Relaxed structures: Cmcm InBr(010) on P4/nmm BaHBr(001)

1 cell of InBr(010) on 1 of BaHBr(001), with [001] along [100]; the film is strained by +0.4% and −0.5% in the plane and +0.1% along its normal. The learned potential PET-MAD placed the film on the substrate, for up to three pairs of terminations. DFT then relaxed up to 6 Å on each side of the interface, with the rest of the substrate held and the rest of the film rigid, and the same atoms of each slab alone.

The interface (6 Ba, 14 Br, 6 H and 8 In atoms), relaxed in r2SCAN+rVV10:
34
Lattice="4.5178 0 0 0 4.5178 0 0 0 57.6" pbc="T T F"
Br 2.258 0.002 6.643
Ba 0 2.261 7.816
H 0 0 9.228
H 2.254 2.257 9.228
Ba 2.254 0.003 10.646
Br 0 2.259 11.731
Br 2.259 0 14.022
Ba 0 2.259 15.118
H 0 0 16.546
H 2.259 2.259 16.546
Ba 2.259 0 17.973
Br 0 2.259 19.07
Br 2.259 0 21.36
Ba 0 2.253 22.445
H 2.261 2.25 23.885
H 4.516 4.509 23.885
Ba 2.257 4.506 25.307
Br 4.515 2.243 26.396
Br 2.235 4.474 28.653
In 0.255 2.288 29.396
Br 2.187 3.311 32.193
In 4.352 1.217 32.548
In 2.127 0.977 35.085
Br 4.385 3.236 35.68
Br 2.127 0.977 38.074
In 4.385 3.236 38.668
In 2.127 3.236 41.201
Br 4.385 0.977 41.795
Br 2.127 3.236 44.19
In 4.385 0.977 44.784
In 2.123 0.968 47.358
Br 4.391 3.232 47.935
Br 2.129 0.972 50.342
In 4.39 3.222 50.927

The strained slab of Cmcm InBr(010) alone (8 Br and 8 In atoms), relaxed in r2SCAN+rVV10:
16
Lattice="4.5178 0 0 0 4.5178 0 0 0 35.84" pbc="T T F"
In 2.097 3.15 6.952
Br 4.354 0.896 7.563
Br 2.094 3.158 9.921
In 4.353 0.898 10.531
In 2.096 0.903 13.076
Br 4.355 3.162 13.671
Br 2.096 0.903 16.065
In 4.355 3.162 16.659
In 2.096 3.162 19.192
Br 4.355 0.903 19.786
Br 2.096 3.162 22.18
In 4.355 0.903 22.775
In 2.092 0.894 25.348
Br 4.361 3.158 25.926
Br 2.098 0.898 28.333
In 4.36 3.148 28.918
